Relaxed structures: BN on Bi2Se3

In the stack, the two sheets are strained by up to about 3% to share a cell.

The stack (B19Bi14N19Se21), relaxed in r2SCAN+rVV10:
73
Lattice="10.9163 0 0 -5.4581 9.4538 0 0 0 24.4359" pbc="T T F"
Se 0 0 6.996
Se 7.017 1.351 6.996
Se 3.119 2.701 6.996
Se -0.78 4.052 6.996
Se 6.238 5.402 6.996
Se 2.339 6.752 6.996
Se -1.559 8.103 6.996
Bi 4.678 0.901 8.557
Bi 0.779 2.251 8.558
Bi 7.797 3.601 8.558
Bi 3.899 4.952 8.557
Bi 0 6.302 8.557
Bi -3.899 7.653 8.557
Bi 3.119 9.004 8.558
Se 2.339 0.449 10.502
Se 9.358 1.801 10.502
Se 5.459 3.151 10.502
Se 1.559 4.501 10.503
Se -2.339 5.853 10.503
Se 4.677 7.204 10.503
Se 0.78 8.553 10.503
Bi 0 0 12.448
Bi 7.017 1.351 12.448
Bi 3.119 2.702 12.449
Bi -0.78 4.052 12.447
Bi 6.238 5.401 12.449
Bi 2.34 6.753 12.448
Bi -1.56 8.103 12.447
Se 4.682 0.9 14.009
Se 0.78 2.251 14.01
Se 7.796 3.603 14.01
Se 3.898 4.951 14.011
Se -0.002 6.301 14.007
Se -3.899 7.655 14.009
Se 3.119 9.002 14.009
N 1.747 0.004 17.428
B 0.31 0.17 17.431
N 8.353 0.502 17.448
B 6.917 0.668 17.432
B 2.608 1.165 17.44
N -0.265 1.496 17.439
B 9.215 1.662 17.442
N 6.342 1.995 17.428
B 4.906 2.16 17.437
N 2.034 2.492 17.44
B 0.597 2.657 17.432
N 8.641 2.989 17.445
B 7.205 3.156 17.433
N 4.332 3.487 17.434
B 2.896 3.653 17.433
N 0.023 3.985 17.428
B -1.414 4.15 17.431
N 6.63 4.483 17.434
B 5.193 4.649 17.434
N 2.321 4.98 17.432
B 0.884 5.146 17.438
N -1.988 5.478 17.426
B 7.492 5.643 17.437
N 4.619 5.975 17.44
B 3.183 6.141 17.433
B -1.125 6.638 17.435
B 5.481 7.136 17.44
N 2.608 7.467 17.432
B 1.172 7.633 17.438
N -1.701 7.965 17.426
B -3.138 8.131 17.434
N 4.906 8.463 17.43
B 3.47 8.629 17.433
N 0.597 8.96 17.427
B -0.839 9.127 17.433
N 4.044 0.999 17.455
N 0.31 6.473 17.461
N -3.999 6.97 17.455
